Relaxed surfaces of Ru7IrO16 (Immm)

Miller indices refer to the conventional cell with roughly a = 6.4 Å, b = 6.4 Å, c = 12.6 Å. A slab's termination, or an adsorbate's site, needn't be the most stable one. Unless it was free, the lattice is the bulk crystal's, which may come from another functional.

A (010) slab with H added as an adsorbate (1 H, 3 Ir, 48 O and 21 Ru atoms, net moment 4.1 μB), relaxed in r2SCAN with the first 44 atoms held:
73
Lattice="6.3508 0 0 0 12.4801 0 0 0 23.2586" pbc="T T F"
O 0 1.544 5.96
O 0 4.64 6.025
O 0 7.84 6.025
O 0 10.936 5.96
Ru 0 0 7.095
O 1.963 0 7.112
O 4.388 0 7.112
Ru 0 3.096 7.088
O 1.972 3.111 7.12
O 4.379 3.111 7.12
Ru 0 9.384 7.088
O 1.972 9.369 7.12
O 4.379 9.369 7.12
Ir 0 6.24 7.188
O 1.958 6.24 7.17
O 4.393 6.24 7.17
Ru 3.175 1.553 7.289
Ru 3.175 4.672 7.298
Ru 3.175 7.808 7.298
Ru 3.175 10.927 7.289
O 0 1.549 8.434
O 0 4.652 8.428
O 0 7.828 8.428
O 0 10.931 8.434
O 3.175 1.566 9.149
O 3.175 10.914 9.149
O 3.175 4.677 9.152
O 3.175 7.803 9.152
O 1.226 0 10.379
Ir 3.175 0 10.379
O 5.125 0 10.379
Ru 0 1.559 10.379
O 1.234 3.113 10.379
Ru 3.175 3.127 10.379
O 5.117 3.113 10.379
Ru 0 4.677 10.379
O 1.231 6.24 10.379
Ru 3.175 6.24 10.379
O 5.12 6.24 10.379
Ru 0 7.803 10.379
O 1.234 9.367 10.379
Ru 3.175 9.353 10.379
O 5.117 9.367 10.379
Ru 0 10.921 10.379
O 3.179 1.566 11.611
O 3.176 4.678 11.606
O 3.179 7.804 11.609
O 3.179 10.913 11.605
O 6.334 1.561 12.328
O 6.349 4.652 12.321
O 6.343 7.823 12.346
O 0 10.915 12.321
Ru 3.174 1.555 13.473
Ru 3.175 4.67 13.459
Ru 3.173 7.802 13.465
Ru 3.162 10.926 13.462
O 1.942 0.004 13.612
Ru 6.35 0.031 13.59
O 1.971 3.115 13.642
O 4.378 3.116 13.649
O 1.957 6.233 13.591
O 4.391 6.233 13.597
Ir 6.349 6.226 13.578
Ru 6.348 9.347 13.626
O 1.959 9.362 13.62
O 4.399 12.47 13.649
Ru -0.001 3.113 13.691
O 4.38 9.374 13.656
O 0.001 7.814 14.723
O 6.348 1.599 14.796
O 0 4.647 14.771
O 0.073 10.922 14.939
H 5.833 10.934 15.699

A (010) slab with H added as an adsorbate (1 H, 3 Ir, 48 O and 21 Ru atoms, net moment 3.9 μB), relaxed in r2SCAN with the first 44 atoms held:
73
Lattice="6.3508 0 0 0 12.4801 0 0 0 23.2586" pbc="T T F"
O 0 1.544 5.96
O 0 4.64 6.025
O 0 7.84 6.025
O 0 10.936 5.96
Ru 0 0 7.095
O 1.963 0 7.112
O 4.388 0 7.112
Ru 0 3.096 7.088
O 1.972 3.111 7.12
O 4.379 3.111 7.12
Ru 0 9.384 7.088
O 1.972 9.369 7.12
O 4.379 9.369 7.12
Ir 0 6.24 7.188
O 1.958 6.24 7.17
O 4.393 6.24 7.17
Ru 3.175 1.553 7.289
Ru 3.175 4.672 7.298
Ru 3.175 7.808 7.298
Ru 3.175 10.927 7.289
O 0 1.549 8.434
O 0 4.652 8.428
O 0 7.828 8.428
O 0 10.931 8.434
O 3.175 1.566 9.149
O 3.175 10.914 9.149
O 3.175 4.677 9.152
O 3.175 7.803 9.152
O 1.226 0 10.379
Ir 3.175 0 10.379
O 5.125 0 10.379
Ru 0 1.559 10.379
O 1.234 3.113 10.379
Ru 3.175 3.127 10.379
O 5.117 3.113 10.379
Ru 0 4.677 10.379
O 1.231 6.24 10.379
Ru 3.175 6.24 10.379
O 5.12 6.24 10.379
Ru 0 7.803 10.379
O 1.234 9.367 10.379
Ru 3.175 9.353 10.379
O 5.117 9.367 10.379
Ru 0 10.921 10.379
O 3.175 1.568 11.609
O 3.175 4.678 11.606
O 3.175 7.802 11.607
O 3.175 10.913 11.604
O 0 1.564 12.328
O 0 4.65 12.321
O 0 7.818 12.348
O 0 10.922 12.322
Ru 3.175 1.556 13.469
Ru 3.175 4.67 13.458
Ru 3.175 7.8 13.461
Ru 3.175 10.924 13.462
Ru 0 0.04 13.588
O 1.949 0.001 13.623
O 4.402 0.001 13.623
O 1.972 3.116 13.648
O 4.379 3.116 13.648
Ir 0 6.222 13.585
O 1.958 6.23 13.595
O 4.393 6.23 13.595
Ru 0 9.331 13.619
O 1.963 9.361 13.629
O 4.388 9.361 13.629
Ru 0 3.118 13.695
O 0 7.799 14.738
O 0 1.604 14.798
O 0 4.646 14.78
O 0 10.927 14.888
H 0 10.944 15.847

A (010) slab with N added as an adsorbate (3 Ir, 1 N, 48 O and 21 Ru atoms, net moment 6 μB), relaxed in r2SCAN with the first 44 atoms held:
73
Lattice="6.3508 0 0 0 12.4801 0 0 0 23.2586" pbc="T T F"
O 0 1.544 5.96
O 0 4.64 6.025
O 0 7.84 6.025
O 0 10.936 5.96
Ru 0 0 7.095
O 1.963 0 7.112
O 4.388 0 7.112
Ru 0 3.096 7.088
O 1.972 3.111 7.12
O 4.379 3.111 7.12
Ru 0 9.384 7.088
O 1.972 9.369 7.12
O 4.379 9.369 7.12
Ir 0 6.24 7.188
O 1.958 6.24 7.17
O 4.393 6.24 7.17
Ru 3.175 1.553 7.289
Ru 3.175 4.672 7.298
Ru 3.175 7.808 7.298
Ru 3.175 10.927 7.289
O 0 1.549 8.434
O 0 4.652 8.428
O 0 7.828 8.428
O 0 10.931 8.434
O 3.175 1.566 9.149
O 3.175 10.914 9.149
O 3.175 4.677 9.152
O 3.175 7.803 9.152
O 1.226 0 10.379
Ir 3.175 0 10.379
O 5.125 0 10.379
Ru 0 1.559 10.379
O 1.234 3.113 10.379
Ru 3.175 3.127 10.379
O 5.117 3.113 10.379
Ru 0 4.677 10.379
O 1.231 6.24 10.379
Ru 3.175 6.24 10.379
O 5.12 6.24 10.379
Ru 0 7.803 10.379
O 1.234 9.367 10.379
Ru 3.175 9.353 10.379
O 5.117 9.367 10.379
Ru 0 10.921 10.379
O 3.175 1.569 11.597
O 3.175 4.678 11.61
O 3.175 7.802 11.597
O 3.175 10.917 11.605
O 0 1.548 12.317
O 0 4.652 12.332
O 0 7.827 12.324
O 0 10.933 12.313
Ru 3.175 1.536 13.445
Ru 3.175 7.824 13.437
Ru 3.175 4.671 13.464
O 1.959 0.002 13.637
O 4.391 0.002 13.637
O 1.975 3.098 13.631
O 4.376 3.098 13.631
Ir 0 6.242 13.57
O 1.962 6.251 13.586
O 4.389 6.251 13.586
O 1.967 9.366 13.629
O 4.384 9.366 13.629
Ru 0 12.473 13.644
Ru 0 3.091 13.667
Ru 0 9.384 13.652
Ru 3.175 10.921 14.007
O 0 4.637 14.728
O 0 7.849 14.726
O 0 1.537 14.789
O 0 10.934 14.78
N 3.175 10.926 15.602

A (010) slab with N added as an adsorbate (3 Ir, 1 N, 48 O and 21 Ru atoms, net moment 2.8 μB), relaxed in r2SCAN with the first 44 atoms held:
73
Lattice="6.3508 0 0 0 12.4801 0 0 0 23.2586" pbc="T T F"
O 0 1.544 5.96
O 0 4.64 6.025
O 0 7.84 6.025
O 0 10.936 5.96
Ru 0 0 7.095
O 1.963 0 7.112
O 4.388 0 7.112
Ru 0 3.096 7.088
O 1.972 3.111 7.12
O 4.379 3.111 7.12
Ru 0 9.384 7.088
O 1.972 9.369 7.12
O 4.379 9.369 7.12
Ir 0 6.24 7.188
O 1.958 6.24 7.17
O 4.393 6.24 7.17
Ru 3.175 1.553 7.289
Ru 3.175 4.672 7.298
Ru 3.175 7.808 7.298
Ru 3.175 10.927 7.289
O 0 1.549 8.434
O 0 4.652 8.428
O 0 7.828 8.428
O 0 10.931 8.434
O 3.175 1.566 9.149
O 3.175 10.914 9.149
O 3.175 4.677 9.152
O 3.175 7.803 9.152
O 1.226 0 10.379
Ir 3.175 0 10.379
O 5.125 0 10.379
Ru 0 1.559 10.379
O 1.234 3.113 10.379
Ru 3.175 3.127 10.379
O 5.117 3.113 10.379
Ru 0 4.677 10.379
O 1.231 6.24 10.379
Ru 3.175 6.24 10.379
O 5.12 6.24 10.379
Ru 0 7.803 10.379
O 1.234 9.367 10.379
Ru 3.175 9.353 10.379
O 5.117 9.367 10.379
Ru 0 10.921 10.379
O 3.175 1.569 11.614
O 3.175 4.678 11.603
O 3.175 7.798 11.591
O 3.175 10.914 11.61
O 0 1.62 12.293
O 0 4.654 12.301
O 0 7.816 12.3
O 0 10.956 12.42
Ru 3.175 7.798 13.435
Ru 3.175 1.574 13.478
Ru 3.175 4.685 13.452
Ru 3.175 10.926 13.471
O 1.949 0.022 13.639
O 4.402 0.022 13.639
Ru 0 0.152 13.587
O 1.972 3.14 13.65
O 4.379 3.14 13.65
Ir 0 6.238 13.569
O 1.95 6.241 13.575
O 4.401 6.241 13.575
O 1.987 9.341 13.641
O 4.363 9.341 13.642
Ru 0 3.183 13.685
Ru 0 9.272 13.767
O 0 1.7 14.792
O 0 4.687 14.784
O 0 7.704 14.833
N 0 10.377 15.171
O 0 11.571 15.384

A (010) slab (3 Ir, 48 O and 21 Ru atoms, net moment 4.9 μB), relaxed in r2SCAN with the first 44 atoms held:
72
Lattice="6.3508 0 0 0 12.4801 0 0 0 23.2586" pbc="T T F"
O 0 1.544 5.96
O 0 4.64 6.025
O 0 7.84 6.025
O 0 10.936 5.96
Ru 0 0 7.095
O 1.963 0 7.112
O 4.388 0 7.112
Ru 0 3.096 7.088
O 1.972 3.111 7.12
O 4.379 3.111 7.12
Ru 0 9.384 7.088
O 1.972 9.369 7.12
O 4.379 9.369 7.12
Ir 0 6.24 7.188
O 1.958 6.24 7.17
O 4.393 6.24 7.17
Ru 3.175 1.553 7.289
Ru 3.175 4.672 7.298
Ru 3.175 7.808 7.298
Ru 3.175 10.927 7.289
O 0 1.549 8.434
O 0 4.652 8.428
O 0 7.828 8.428
O 0 10.931 8.434
O 3.175 1.566 9.149
O 3.175 10.914 9.149
O 3.175 4.677 9.152
O 3.175 7.803 9.152
O 1.226 0 10.379
Ir 3.175 0 10.379
O 5.125 0 10.379
Ru 0 1.559 10.379
O 1.234 3.113 10.379
Ru 3.175 3.127 10.379
O 5.117 3.113 10.379
Ru 0 4.677 10.379
O 1.231 6.24 10.379
Ru 3.175 6.24 10.379
O 5.12 6.24 10.379
Ru 0 7.803 10.379
O 1.234 9.367 10.379
Ru 3.175 9.353 10.379
O 5.117 9.367 10.379
Ru 0 10.921 10.379
O 3.175 1.566 11.61
O 3.175 4.677 11.606
O 3.175 7.803 11.607
O 3.175 10.914 11.611
O 0 1.548 12.324
O 0 4.652 12.33
O 0 7.828 12.331
O 0 10.931 12.325
Ru 3.175 1.552 13.47
Ru 3.175 4.672 13.46
Ru 3.175 7.807 13.461
Ru 3.175 10.926 13.469
O 1.963 0 13.648
O 4.388 0 13.648
O 1.972 3.111 13.639
O 4.379 3.111 13.639
Ir 0 6.24 13.571
O 1.958 6.24 13.59
O 4.393 6.24 13.59
O 1.972 9.368 13.639
O 4.379 9.368 13.639
Ru 0 0 13.664
Ru 0 3.096 13.67
Ru 0 9.383 13.67
O 0 4.639 14.733
O 0 7.841 14.733
O 0 1.546 14.798
O 0 10.935 14.798

A (010) slab with O added as an adsorbate (3 Ir, 49 O and 21 Ru atoms, net moment 5.1 μB), relaxed in r2SCAN with the first 44 atoms held:
73
Lattice="6.3508 0 0 0 12.4801 0 0 0 23.2586" pbc="T T F"
O 0 1.544 5.96
O 0 4.64 6.025
O 0 7.84 6.025
O 0 10.936 5.96
Ru 0 0 7.095
O 1.963 0 7.112
O 4.388 0 7.112
Ru 0 3.096 7.088
O 1.972 3.111 7.12
O 4.379 3.111 7.12
Ru 0 9.384 7.088
O 1.972 9.369 7.12
O 4.379 9.369 7.12
Ir 0 6.24 7.188
O 1.958 6.24 7.17
O 4.393 6.24 7.17
Ru 3.175 1.553 7.289
Ru 3.175 4.672 7.298
Ru 3.175 7.808 7.298
Ru 3.175 10.927 7.289
O 0 1.549 8.434
O 0 4.652 8.428
O 0 7.828 8.428
O 0 10.931 8.434
O 3.175 1.566 9.149
O 3.175 10.914 9.149
O 3.175 4.677 9.152
O 3.175 7.803 9.152
O 1.226 0 10.379
Ir 3.175 0 10.379
O 5.125 0 10.379
Ru 0 1.559 10.379
O 1.234 3.113 10.379
Ru 3.175 3.127 10.379
O 5.117 3.113 10.379
Ru 0 4.677 10.379
O 1.231 6.24 10.379
Ru 3.175 6.24 10.379
O 5.12 6.24 10.379
Ru 0 7.803 10.379
O 1.234 9.367 10.379
Ru 3.175 9.353 10.379
O 5.117 9.367 10.379
Ru 0 10.921 10.379
O 3.175 4.683 11.592
O 3.175 7.802 11.611
O 3.175 10.907 11.594
O 3.175 1.557 11.652
O 0 1.551 12.303
O 0 4.66 12.319
O 0 7.827 12.329
O 0 10.926 12.312
Ru 3.175 4.665 13.433
Ru 3.175 10.932 13.443
Ru 3.175 7.808 13.464
Ru 0 -0.001 13.63
Ru 0 3.1 13.635
O 1.965 3.128 13.6
O 4.386 3.128 13.6
Ir 0 6.24 13.57
O 1.961 6.231 13.586
O 4.39 6.231 13.586
O 1.973 9.376 13.635
O 4.377 9.376 13.635
O 1.956 12.46 13.604
O 4.394 12.46 13.604
Ru 0 9.386 13.673
Ru 3.175 1.557 13.752
O 0 4.64 14.712
O 0 7.841 14.733
O 0 1.538 14.754
O 0 10.931 14.782
O 3.175 1.552 15.443
